Relaxed structures: Fe3NiSi4

Hydrostatic pressure was applied to Fe3NiSi4. The atoms and the lattice relaxed at each pressure.

Fe3NiSi4 (R3), spin-polarized, relaxed in LDA (Quantum ESPRESSO):
{"group": "R3", "cell": {"a": 6.171, "c": 7.651}, "sites": [["Fe", "9b", 0.0197, 0.7565, 0.9996], ["Ni", "3a", 0, 0, 0.5231], ["Si", "3a", 0, 0, 0.2201], ["Si", "9b", 0.1016, 0.3946, 0.4367]]}

Fe3NiSi4 (R3), spin-polarized, relaxed in GAM (VASP):
{"group": "R3", "cell": {"a": 6.176, "c": 7.612}, "sites": [["Fe", "9b", 0.0251, 0.7607, 0.9985], ["Ni", "3a", 0, 0, 0.5275], ["Si", "3a", 0, 0, 0.225], ["Si", "9b", 0.0997, 0.3965, 0.4346]]}

Fe3NiSi4 (R3), at 2.5 GPa, spin-polarized, relaxed in PBEsol (VASP):
{"group": "R3", "cell": {"a": 6.206, "c": 7.686}, "sites": [["Fe", "9b", 0.0203, 0.7569, 0.9995], ["Ni", "3a", 0, 0, 0.5235], ["Si", "3a", 0, 0, 0.2203], ["Si", "9b", 0.1012, 0.3947, 0.4366]]}

Fe3NiSi4 (R3), at 2.5 GPa, spin-polarized, relaxed in GAM (VASP):
{"group": "R3", "cell": {"a": 6.157, "c": 7.59}, "sites": [["Fe", "9b", 0.0253, 0.7607, 0.9985], ["Ni", "3a", 0, 0, 0.5276], ["Si", "3a", 0, 0, 0.225], ["Si", "9b", 0.0996, 0.3965, 0.4347]]}

Fe3NiSi4 (R3), at 2.5 GPa, spin-polarized, relaxed in LAK (VASP):
{"group": "R3", "cell": {"a": 6.266, "c": 7.733}, "sites": [["Fe", "9b", 0.0201, 0.755, 0], ["Ni", "3a", 0, 0, 0.5225], ["Si", "3a", 0, 0, 0.2188], ["Si", "9b", 0.1006, 0.3957, 0.4369]]}

Fe3NiSi4 (R3), at 5 GPa, spin-polarized, relaxed in PBEsol (VASP):
{"group": "R3", "cell": {"a": 6.185, "c": 7.66}, "sites": [["Fe", "9b", 0.0208, 0.7571, 0.9994], ["Ni", "3a", 0, 0, 0.5239], ["Si", "3a", 0, 0, 0.2206], ["Si", "9b", 0.1011, 0.3948, 0.4365]]}

Fe3NiSi4 (R3), at 5 GPa, spin-polarized, relaxed in GAM (VASP):
{"group": "R3", "cell": {"a": 6.139, "c": 7.569}, "sites": [["Fe", "9b", 0.0254, 0.7607, 0.9984], ["Ni", "3a", 0, 0, 0.5276], ["Si", "3a", 0, 0, 0.225], ["Si", "9b", 0.0996, 0.3965, 0.4347]]}

Fe3NiSi4 (R3), at 5 GPa, spin-polarized, relaxed in LAK (VASP):
{"group": "R3", "cell": {"a": 6.242, "c": 7.707}, "sites": [["Fe", "9b", 0.0206, 0.7552, 0.9999], ["Ni", "3a", 0, 0, 0.5228], ["Si", "3a", 0, 0, 0.219], ["Si", "9b", 0.1005, 0.3957, 0.4369]]}

Fe3NiSi4 (R3), at 7.5 GPa, spin-polarized, relaxed in PBEsol (VASP):
{"group": "R3", "cell": {"a": 6.165, "c": 7.636}, "sites": [["Fe", "9b", 0.0213, 0.7574, 0.9992], ["Ni", "3a", 0, 0, 0.5243], ["Si", "3a", 0, 0, 0.2208], ["Si", "9b", 0.101, 0.3948, 0.4364]]}

Fe3NiSi4 (R3), at 7.5 GPa, spin-polarized, relaxed in LDA (Quantum ESPRESSO):
{"group": "R3", "cell": {"a": 6.111, "c": 7.577}, "sites": [["Fe", "9b", 0.0211, 0.7571, 0.9992], ["Ni", "3a", 0, 0, 0.5243], ["Si", "3a", 0, 0, 0.2206], ["Si", "9b", 0.1012, 0.3948, 0.4365]]}

Fe3NiSi4 (R3), at 7.5 GPa, spin-polarized, relaxed in GAM (VASP):
{"group": "R3", "cell": {"a": 6.121, "c": 7.548}, "sites": [["Fe", "9b", 0.0255, 0.7607, 0.9984], ["Ni", "3a", 0, 0, 0.5277], ["Si", "3a", 0, 0, 0.2249], ["Si", "9b", 0.0996, 0.3965, 0.4347]]}

Fe3NiSi4 (R3), at 7.5 GPa, spin-polarized, relaxed in LAK (VASP):
{"group": "R3", "cell": {"a": 6.221, "c": 7.683}, "sites": [["Fe", "9b", 0.0212, 0.7555, 0.9997], ["Ni", "3a", 0, 0, 0.5232], ["Si", "3a", 0, 0, 0.2192], ["Si", "9b", 0.1003, 0.3958, 0.4368]]}
